Relaxed structures: Imma BaAg2(112) on Fm-3m CoSi2(110)

2 cells of BaAg2(112) on 6 of CoSi2(110), with [11-1] along [1-1-2]; the film is strained by +3.8% and +3.4% in the plane and −2.9% along its normal. The learned potential PET-MAD placed the film on the substrate, for up to three pairs of terminations. DFT then relaxed up to 6 Å on each side of the interface, with the rest of the substrate held and the rest of the film rigid, and the same atoms of each slab alone.

The interface (32 Ag, 16 Ba, 42 Co and 84 Si atoms), relaxed in r2SCAN+rVV10:
174
Lattice="3.7533 5.3079 0 -15.0131 10.6159 0 0 0 38.4" pbc="T T F"
Co -0.004 0.003 7.64
Co -7.511 5.311 7.64
Co -3.758 5.311 7.64
Co -0.005 5.311 7.64
Co -11.264 10.619 7.64
Co -7.511 10.619 7.64
Si -5.633 4.032 7.704
Si -1.88 4.032 7.704
Si 1.873 4.032 7.704
Si -5.633 6.587 7.709
Si -1.879 6.587 7.709
Si 1.874 6.587 7.709
Si -13.14 9.34 7.704
Si -9.387 9.34 7.704
Si -5.633 9.34 7.704
Si -13.139 11.895 7.709
Si -9.386 11.895 7.709
Si -5.633 11.895 7.709
Si 0 1.322 9.483
Co -1.877 2.657 9.51
Co 1.876 2.657 9.51
Si -3.753 3.993 9.483
Si 0 3.993 9.483
Si -7.506 6.63 9.483
Si -3.753 6.63 9.483
Si 0 6.63 9.483
Co -9.384 7.964 9.51
Co -5.631 7.964 9.51
Co -1.877 7.964 9.51
Si -11.26 9.3 9.483
Si -7.507 9.3 9.483
Si -3.753 9.3 9.483
Si -11.26 11.938 9.483
Si -7.506 11.938 9.483
Co -9.384 13.272 9.51
Si -11.26 14.608 9.483
Co -0.002 0.001 11.351
Si -1.877 1.327 11.384
Si -5.63 3.987 11.385
Si -1.877 3.987 11.385
Si 1.876 3.987 11.385
Co -3.755 5.309 11.351
Co -0.002 5.309 11.351
Si -9.384 6.635 11.384
Si -5.63 6.635 11.384
Si -1.877 6.635 11.384
Si -13.137 9.294 11.385
Si -9.383 9.294 11.385
Si -5.63 9.294 11.385
Co -11.262 10.616 11.351
Co -7.509 10.616 11.351
Co -3.755 10.616 11.351
Si -13.137 11.943 11.384
Si -9.384 11.943 11.384
Si 0 1.327 13.235
Co -1.877 2.654 13.235
Co 1.877 2.654 13.235
Si -3.753 3.981 13.235
Si 0 3.981 13.235
Si -7.506 6.635 13.235
Si -3.753 6.635 13.235
Si 0 6.635 13.235
Co -9.383 7.962 13.235
Co -5.63 7.962 13.235
Co -1.877 7.962 13.235
Si -11.26 9.289 13.235
Si -7.506 9.289 13.235
Si -3.753 9.289 13.235
Si -11.26 11.943 13.235
Si -7.507 11.943 13.235
Co -9.383 13.27 13.235
Si -11.26 14.597 13.235
Si -1.868 1.327 15.104
Si -5.635 3.985 15.107
Si -1.877 3.99 15.102
Si 1.872 3.977 15.11
Co -7.501 5.315 15.114
Co -3.755 5.31 15.118
Co 0.005 5.312 15.107
Si -9.381 6.635 15.11
Si -5.625 6.649 15.12
Si -1.878 6.644 15.119
Si -9.382 9.282 15.117
Si -5.627 9.29 15.117
Co -11.268 10.61 15.12
Co -7.506 10.611 15.113
Si -13.133 11.94 15.113
Si -9.384 11.931 15.108
Si -9.384 14.578 15.123
Co -11.256 15.914 15.119
Si 0.005 1.31 16.985
Co 1.87 2.647 16.988
Co -1.872 2.663 16.974
Si -3.755 4.011 16.996
Si 0.012 4.013 16.986
Si -7.494 6.617 16.998
Si -3.75 6.619 16.997
Si -0.016 6.643 16.957
Co -9.375 7.949 16.988
Co -5.611 7.975 17.005
Co -1.896 7.987 16.996
Si -11.247 9.292 16.985
Si -7.494 9.306 17.003
Si -3.759 9.344 17.01
Si -11.279 11.905 17.024
Si -7.5 11.893 17.009
Co -9.386 13.231 17
Si -11.278 14.588 16.988
Si -13.133 9.359 18.71
Si -5.641 4.022 18.801
Si -1.854 4.024 18.753
Si 1.821 3.987 18.825
Si -5.611 6.65 18.804
Si 1.901 6.598 18.76
Si -1.927 6.663 18.847
Si -9.375 9.263 18.84
Si -9.373 11.841 18.818
Si -5.631 11.933 18.817
Co -3.744 5.311 18.949
Co 3.735 5.29 18.885
Co -0.052 5.375 18.855
Si -5.582 9.29 18.863
Co -11.256 10.59 18.928
Co -7.484 10.573 18.947
Si -13.177 11.943 18.868
Co -7.494 5.345 18.954
Ag 0.045 7.911 20.18
Ag -7.608 13.198 20.227
Ag -7.472 7.945 20.333
Ag -3.459 8.193 20.597
Ba -11.198 13.492 21.144
Ag 0.89 5.132 21.151
Ag -12.619 10.436 21.243
Ag -2.083 4.691 21.283
Ba -0.301 2.022 21.747
Ba -5.252 5.527 21.763
Ba -5.726 10.728 21.904
Ba -9.447 10.229 22.129
Ag -8.193 13.553 22.895
Ag -7.249 7.758 23.152
Ba -0.731 7.025 23.274
Ag 1.94 4.322 23.457
Ag -3.446 8.895 23.463
Ag -12.496 11.98 23.606
Ag -2.235 4.074 24.221
Ag -8.234 11.797 24.927
Ag 1.879 6.493 25.246
Ba -10.247 14.652 25.2
Ba -4.659 6.575 25.315
Ag -7.884 9.095 25.425
Ag -1.909 8.748 25.98
Ag -11.292 11.402 25.98
Ba 0.714 3.107 26.099
Ba -4.916 11.069 26.099
Ag -1.368 5.939 26.432
Ag -10.751 8.593 26.432
Ag 2.828 5.459 27.718
Ag -6.556 8.113 27.718
Ba -2.916 3.022 28.053
Ba -8.546 10.984 28.053
Ag -6.002 5.317 28.166
Ag -11.632 13.279 28.166
Ag -0.158 5.035 28.801
Ag -9.541 7.689 28.801
Ba -3.164 7.354 29.022
Ba -12.547 10.008 29.022
Ag 0.381 2.196 29.218
Ag -5.249 10.158 29.218
Ag -4.817 4.377 30.506
Ag -10.447 12.339 30.506
Ba 2.336 4.538 30.815
Ag -0.301 7.001 30.811
Ba -7.047 7.192 30.815
Ag -9.684 9.655 30.811

The strained slab of Imma BaAg2(112) alone (32 Ag and 16 Ba atoms), relaxed in r2SCAN+rVV10:
48
Lattice="3.7533 5.3079 0 -15.0131 10.6159 0 0 0 24" pbc="T T F"
Ag -3.732 2.787 6.817
Ba -6.3 5.282 6.809
Ag -9.365 10.749 6.819
Ba -11.935 13.229 6.804
Ag 0.797 5.415 7.107
Ag -8.6 8.065 7.106
Ag -4.346 7.6 8.389
Ag -13.759 10.253 8.402
Ba -0.876 2.42 8.578
Ba -6.509 10.366 8.578
Ag -3.857 4.744 8.845
Ag -9.498 12.703 8.849
Ag 1.952 4.483 9.456
Ag -7.462 7.132 9.462
Ba -10.523 9.423 9.55
Ba -1.129 6.772 9.553
Ag -3.1 9.658 9.918
Ag -12.485 12.31 9.918
Ag -2.647 3.841 11.199
Ag -8.277 11.8 11.198
Ba -4.77 6.682 11.533
Ba -10.396 14.641 11.543
Ag 1.654 6.351 11.625
Ag -7.738 9.004 11.627
Ag -1.951 8.749 12.356
Ag -11.335 11.402 12.356
Ba 0.671 3.108 12.475
Ba -4.959 11.07 12.475
Ag -1.411 5.939 12.808
Ag -10.794 8.593 12.808
Ag 2.785 5.46 14.094
Ag -6.598 8.114 14.094
Ba -2.959 3.022 14.429
Ba -8.589 10.984 14.429
Ag -6.045 5.317 14.542
Ag -11.675 13.279 14.542
Ag -0.201 5.035 15.176
Ag -9.584 7.689 15.176
Ba -3.207 7.354 15.398
Ba -12.59 10.008 15.398
Ag 0.338 2.196 15.594
Ag -5.292 10.158 15.594
Ag -4.86 4.378 16.882
Ag -10.49 12.34 16.882
Ba 2.294 4.538 17.191
Ag -0.343 7.001 17.187
Ba -7.089 7.192 17.191
Ag -9.726 9.655 17.187

The interface (32 Ag, 16 Ba, 42 Co and 84 Si atoms), relaxed in r2SCAN+rVV10:
174
Lattice="3.7533 5.3079 0 -15.0131 10.6159 0 0 0 36" pbc="T T F"
Co -0.004 0.003 6.577
Si -5.633 4.032 6.641
Si -1.88 4.032 6.641
Si 1.873 4.032 6.641
Co -7.511 5.311 6.577
Co -3.758 5.311 6.577
Co -0.005 5.311 6.577
Si -5.633 6.587 6.646
Si -1.879 6.587 6.646
Si 1.874 6.587 6.646
Si -13.14 9.34 6.641
Si -9.387 9.34 6.641
Si -5.633 9.34 6.641
Co -11.264 10.619 6.577
Co -7.511 10.619 6.577
Si -13.139 11.895 6.646
Si -9.386 11.895 6.646
Si -5.633 11.895 6.646
Si 0 1.322 8.42
Co -1.877 2.657 8.447
Co 1.876 2.657 8.447
Si -3.753 3.993 8.42
Si 0 3.993 8.42
Si -7.506 6.63 8.42
Si -3.753 6.63 8.42
Si 0 6.63 8.42
Co -9.384 7.964 8.447
Co -5.631 7.964 8.447
Co -1.877 7.964 8.447
Si -11.26 9.3 8.42
Si -7.507 9.3 8.42
Si -3.753 9.3 8.42
Si -11.26 11.938 8.42
Si -7.506 11.938 8.42
Co -9.384 13.272 8.447
Si -11.26 14.608 8.42
Co -0.002 0.001 10.288
Si -1.877 1.327 10.321
Si -5.63 3.987 10.322
Si -1.877 3.987 10.322
Si 1.876 3.987 10.322
Co -3.755 5.309 10.288
Co -0.002 5.309 10.288
Si -9.384 6.635 10.321
Si -5.63 6.635 10.321
Si -1.877 6.635 10.321
Si -13.137 9.294 10.322
Si -9.383 9.294 10.322
Si -5.63 9.294 10.322
Co -11.262 10.616 10.288
Co -7.509 10.616 10.288
Co -3.755 10.616 10.288
Si -13.137 11.943 10.321
Si -9.384 11.943 10.321
Si 0 1.327 12.171
Co -1.877 2.654 12.171
Co 1.877 2.654 12.171
Si -3.753 3.981 12.171
Si 0 3.981 12.171
Si -7.506 6.635 12.171
Si -3.753 6.635 12.171
Si 0 6.635 12.171
Co -9.383 7.962 12.171
Co -5.63 7.962 12.171
Co -1.877 7.962 12.171
Si -11.26 9.289 12.171
Si -7.506 9.289 12.171
Si -3.753 9.289 12.171
Si -11.26 11.943 12.171
Si -7.507 11.943 12.171
Co -9.383 13.27 12.171
Si -11.26 14.597 12.171
Si -5.623 6.633 14.04
Si -13.14 9.299 14.032
Si -9.386 9.287 14.047
Si -5.627 9.29 14.038
Co -7.506 10.612 14.045
Si -13.133 11.946 14.047
Si -9.38 11.935 14.034
Si -5.627 11.935 14.036
Co -0.004 0.005 14.054
Si -1.876 1.336 14.056
Si -1.874 3.981 14.058
Si 1.871 3.983 14.051
Co -7.5 5.306 14.051
Co -3.756 5.295 14.06
Co 0.002 5.316 14.059
Si -1.881 6.64 14.067
Si -1.882 9.275 14.061
Co -11.263 10.619 14.057
Si 0.019 1.319 15.93
Co -1.869 2.662 15.941
Si -3.767 3.988 15.949
Si 0.018 4.005 15.948
Si -7.508 6.615 15.925
Si -3.758 6.601 15.943
Si -0.014 6.629 15.935
Co -9.382 7.945 15.91
Co -5.62 7.965 15.899
Si -11.25 9.311 15.928
Si -7.497 9.301 15.917
Si -3.758 9.323 15.948
Si -11.271 11.924 15.948
Si -7.501 11.911 15.921
Co -13.134 13.267 15.916
Co -9.377 13.274 15.883
Si -11.263 14.602 15.922
Co -1.905 7.964 15.961
Si 1.911 6.572 17.71
Si -5.657 6.652 17.694
Si -13.082 9.334 17.693
Si -9.388 9.251 17.711
Si -5.625 9.269 17.73
Si -9.364 11.965 17.673
Si -1.859 4.018 17.756
Si 1.864 3.959 17.796
Co -0.029 5.339 17.831
Si -1.923 6.621 17.799
Si -1.929 9.269 17.808
Co -7.508 10.589 17.839
Si -5.646 11.927 17.756
Si -13.118 11.955 17.809
Co -11.236 15.906 17.808
Co -7.521 5.336 17.861
Co -3.774 5.281 17.864
Co -11.208 10.614 17.888
Ag -3.566 2.657 19.246
Ag -7.497 13.121 19.413
Ag -7.813 7.946 19.473
Ag -9.145 10.694 19.905
Ag 1.069 5.262 20.138
Ag -2.588 7.796 20.116
Ba -11.068 13.54 20.175
Ag -1.876 4.938 20.383
Ba -0.026 2.083 20.531
Ag -11.986 10.329 20.504
Ba -5.21 5.655 20.574
Ba -5.611 10.275 20.786
Ag -7.362 7.234 22.341
Ag 2.049 4.335 22.511
Ba -0.056 7.186 22.577
Ag -3.06 9.144 22.793
Ba -9.471 9.65 22.772
Ag -12.476 11.977 22.851
Ag -0.95 3.963 23.304
Ag -6.595 11.795 23.623
Ba -9.552 14.065 23.712
Ba -3.819 6.119 23.798
Ag -0.254 1.083 23.898
Ag -5.844 8.978 23.954
Ag -1.801 8.549 25.301
Ag -11.184 11.203 25.301
Ba 1.783 3.4 25.582
Ba -7.601 6.054 25.582
Ag -1.21 5.724 25.77
Ag -10.593 8.378 25.77
Ba -2.169 2.478 26.445
Ag -4.777 8.1 26.45
Ba -7.799 10.439 26.445
Ag -14.16 10.754 26.45
Ag -4.255 5.319 26.891
Ag -9.885 13.281 26.891
Ag -0.053 4.817 28.263
Ag -9.436 7.471 28.263
Ag 0.448 2.026 28.546
Ba -2.008 7.687 28.502
Ag -5.182 9.988 28.546
Ba -11.391 10.341 28.502
Ag -2.837 4.372 29.093
Ag -8.467 12.334 29.093
Ba -6.186 6.721 29.342
Ba -11.816 14.683 29.342
Ag 1.419 6.955 29.491
Ag -7.964 9.609 29.491

The strained slab of Imma BaAg2(112) alone (32 Ag and 16 Ba atoms), relaxed in r2SCAN+rVV10:
48
Lattice="3.7533 5.3079 0 -15.0131 10.6159 0 0 0 23.04" pbc="T T F"
Ag -3.531 2.568 6.634
Ag -9.16 10.529 6.633
Ba -5.283 5.441 6.775
Ba -10.911 13.403 6.773
Ag 0.739 5.158 7.041
Ag -8.643 7.811 7.04
Ba -0.1 1.856 7.647
Ag -2.564 7.52 7.58
Ba -5.731 9.816 7.645
Ag -11.946 10.174 7.579
Ag -2.06 4.71 7.883
Ag -7.69 12.672 7.884
Ag 2.179 4.237 9.24
Ag -7.207 6.891 9.242
Ba 0.049 7.057 9.685
Ag -2.949 9.404 9.699
Ba -9.333 9.712 9.685
Ag -12.327 12.059 9.697
Ag -0.899 3.826 10.366
Ag -6.526 11.789 10.365
Ba -3.889 6.141 10.572
Ba -9.518 14.105 10.572
Ag -0.279 0.987 10.841
Ag -5.907 8.949 10.84
Ag -1.786 8.524 12.187
Ag -11.169 11.178 12.187
Ba 1.797 3.376 12.469
Ba -7.586 6.03 12.469
Ag -1.196 5.7 12.657
Ag -10.579 8.354 12.657
Ba -2.154 2.453 13.331
Ag -4.763 8.076 13.336
Ba -7.784 10.415 13.331
Ag -14.146 10.73 13.336
Ag -4.24 5.295 13.777
Ag -9.87 13.257 13.777
Ag -0.038 4.793 15.149
Ag -9.421 7.447 15.149
Ag 0.462 2.002 15.432
Ba -1.993 7.662 15.388
Ag -5.168 9.964 15.432
Ba -11.376 10.316 15.388
Ag -2.822 4.348 15.979
Ag -8.452 12.309 15.979
Ba -6.171 6.697 16.228
Ba -11.801 14.659 16.228
Ag 1.434 6.931 16.377
Ag -7.949 9.585 16.377

The interface (32 Ag, 16 Ba, 42 Co and 84 Si atoms), relaxed in r2SCAN+rVV10:
174
Lattice="3.7533 5.3079 0 -15.0131 10.6159 0 0 0 38.4" pbc="T T F"
Co -0.004 0.003 7.226
Co -7.511 5.311 7.226
Co -3.758 5.311 7.226
Co -0.005 5.311 7.226
Co -11.264 10.619 7.226
Co -7.511 10.619 7.226
Si -5.633 4.032 7.29
Si -1.88 4.032 7.29
Si 1.873 4.032 7.29
Si -5.633 6.587 7.295
Si -1.879 6.587 7.295
Si 1.874 6.587 7.295
Si -13.14 9.34 7.29
Si -9.387 9.34 7.29
Si -5.633 9.34 7.29
Si -13.139 11.895 7.295
Si -9.386 11.895 7.295
Si -5.633 11.895 7.295
Si 0 1.322 9.069
Co -1.877 2.657 9.096
Co 1.876 2.657 9.096
Si -3.753 3.993 9.069
Si 0 3.993 9.069
Si -7.506 6.63 9.069
Si -3.753 6.63 9.069
Si 0 6.63 9.069
Co -9.384 7.964 9.096
Co -5.631 7.964 9.096
Co -1.877 7.964 9.096
Si -11.26 9.3 9.069
Si -7.507 9.3 9.069
Si -3.753 9.3 9.069
Si -11.26 11.938 9.069
Si -7.506 11.938 9.069
Co -9.384 13.272 9.096
Si -11.26 14.608 9.069
Co -0.002 0.001 10.937
Co -3.755 5.309 10.937
Co -0.002 5.309 10.937
Co -11.262 10.616 10.937
Co -7.509 10.616 10.937
Co -3.755 10.616 10.937
Si -1.877 1.327 10.97
Si -5.63 3.987 10.971
Si -1.877 3.987 10.971
Si 1.876 3.987 10.971
Si -9.384 6.635 10.97
Si -5.63 6.635 10.97
Si -1.877 6.635 10.97
Si -13.137 9.294 10.971
Si -9.383 9.294 10.971
Si -5.63 9.294 10.971
Si -13.137 11.943 10.97
Si -9.384 11.943 10.97
Si 0 1.327 12.82
Co -1.877 2.654 12.82
Co 1.877 2.654 12.82
Si -3.753 3.981 12.82
Si 0 3.981 12.82
Si -7.506 6.635 12.82
Si -3.753 6.635 12.82
Si 0 6.635 12.82
Co -9.383 7.962 12.82
Co -5.63 7.962 12.82
Co -1.877 7.962 12.82
Si -11.26 9.289 12.82
Si -7.506 9.289 12.82
Si -3.753 9.289 12.82
Si -11.26 11.943 12.82
Si -7.507 11.943 12.82
Co -9.383 13.27 12.82
Si -11.26 14.597 12.82
Si -1.864 1.329 14.68
Si -5.627 3.98 14.7
Si -1.877 4.007 14.667
Si 1.88 3.973 14.705
Co -3.758 5.32 14.707
Co 0.012 5.312 14.692
Si -5.634 6.635 14.704
Si -1.876 6.643 14.702
Si -9.394 9.287 14.692
Si -5.632 9.274 14.716
Co -15.008 10.613 14.706
Co -11.261 10.617 14.716
Co -7.51 10.61 14.707
Co -3.756 10.606 14.707
Si -9.384 11.946 14.707
Si -5.626 11.927 14.683
Si -13.127 11.952 14.711
Si -9.381 14.593 14.705
Co -1.86 2.687 16.51
Si 0.001 6.641 16.537
Co -9.38 7.935 16.528
Si 0.022 1.333 16.56
Si -3.745 4.015 16.587
Si 0.028 4.015 16.584
Si -7.507 6.596 16.609
Si -3.741 6.603 16.61
Co -5.627 7.937 16.607
Co -1.869 7.97 16.581
Si -11.262 9.293 16.599
Si -7.522 9.284 16.576
Si -3.733 9.302 16.586
Si -11.271 11.917 16.616
Si -7.515 11.928 16.587
Co -13.13 13.275 16.6
Co -9.393 13.276 16.583
Si -11.255 14.601 16.585
Si -1.883 1.334 18.256
Si -1.83 3.988 18.341
Si -5.605 9.377 18.314
Co -0.002 0.013 18.435
Si 1.87 3.99 18.433
Si -9.376 6.639 18.418
Si -5.584 6.552 18.432
Si -1.866 6.66 18.423
Si -9.399 9.227 18.383
Si -9.389 11.971 18.404
Co -3.707 5.281 18.547
Co 0.014 5.361 18.466
Si -1.845 9.265 18.461
Co -11.283 10.585 18.486
Co -7.525 10.609 18.472
Co -3.724 10.593 18.531
Si -13.137 11.948 18.46
Si -9.412 14.572 18.492
Ag -3.607 2.652 19.898
Ag -3.806 7.839 20.003
Ag -9.776 10.675 20.604
Ag 1.5 2.749 20.717
Ba -7.296 8.204 20.722
Ag -4.828 10.403 20.952
Ag -12.645 10.589 20.981
Ba 2.744 5.894 21.08
Ba -7.316 12.886 21.094
Ba -1.39 5.11 21.322
Ba -5.444 4.812 21.869
Ag 0.434 7.647 22.809
Ba -10.88 12.819 22.868
Ag -8.839 9.951 23.018
Ag 1.14 4.096 23.28
Ag -8.438 6.808 23.361
Ag -11.804 9.616 23.717
Ag -2.257 7.03 23.89
Ba -5.299 8.946 24.126
Ba 0.386 1.087 24.247
Ag -1.627 3.949 24.393
Ag -7.369 11.943 24.372
Ag 2.409 3.519 25.7
Ag -6.974 6.173 25.7
Ba 0.369 6.34 26
Ba -9.014 8.994 26
Ag -2.618 8.669 26.153
Ag -12.001 11.322 26.153
Ba -3.586 5.42 26.825
Ba -9.216 13.382 26.825
Ag -0.583 3.075 26.867
Ag -6.212 11.037 26.867
Ag -0.049 0.302 27.306
Ag -5.679 8.264 27.306
Ag -1.453 7.752 28.654
Ag -10.836 10.406 28.654
Ag -1.01 4.971 28.955
Ba -7.176 5.318 28.958
Ag -10.393 7.625 28.955
Ba -12.806 13.28 28.958
Ag -4.224 7.29 29.47
Ag -13.607 9.944 29.47
Ba -1.927 1.639 29.907
Ag -3.739 4.556 29.867
Ba -7.557 9.601 29.907
Ag -9.369 12.518 29.867
Ag 0.194 4.079 31.26
Ag -9.189 6.733 31.26

The strained slab of Imma BaAg2(112) alone (32 Ag and 16 Ba atoms), relaxed in r2SCAN+rVV10:
48
Lattice="3.7533 5.3079 0 -15.0131 10.6159 0 0 0 24" pbc="T T F"
Ba 2.69 5.5 6.502
Ba -6.689 8.154 6.498
Ag -0.591 7.879 6.758
Ag -9.968 10.529 6.76
Ag 1.334 2.437 7.382
Ba -1.441 4.681 7.388
Ag -4.29 10.397 7.379
Ba -7.066 12.642 7.396
Ag -3.345 7.735 7.674
Ag -12.725 10.393 7.672
Ag 0.869 7.132 8.976
Ag -8.508 9.784 8.977
Ba -5.096 4.714 9.251
Ba -10.729 12.673 9.251
Ag -8.056 6.999 9.446
Ag 1.311 4.344 9.451
Ag -2.238 6.721 10.078
Ag -11.624 9.375 10.078
Ba 0.359 1.073 10.316
Ba -5.267 9.04 10.316
Ag -1.651 3.902 10.564
Ag -7.288 11.863 10.569
Ag -6.901 6.122 11.894
Ag -12.531 14.084 11.894
Ba 0.442 6.289 12.193
Ba -8.941 8.943 12.193
Ag -2.545 8.617 12.346
Ag -11.928 11.271 12.346
Ba -3.513 5.369 13.018
Ba -9.143 13.331 13.018
Ag -0.509 3.024 13.06
Ag -6.139 10.986 13.06
Ag 0.024 0.251 13.5
Ag -5.606 8.213 13.5
Ag -1.379 7.701 14.847
Ag -10.762 10.355 14.847
Ag -0.937 4.92 15.148
Ag -10.32 7.574 15.148
Ba -7.103 5.267 15.152
Ba -12.733 13.229 15.152
Ag -4.15 7.239 15.663
Ag -13.534 9.893 15.663
Ba -1.853 1.588 16.1
Ag -3.666 4.505 16.06
Ba -7.483 9.55 16.1
Ag -9.296 12.467 16.06
Ag 0.268 4.028 17.454
Ag -9.115 6.682 17.454
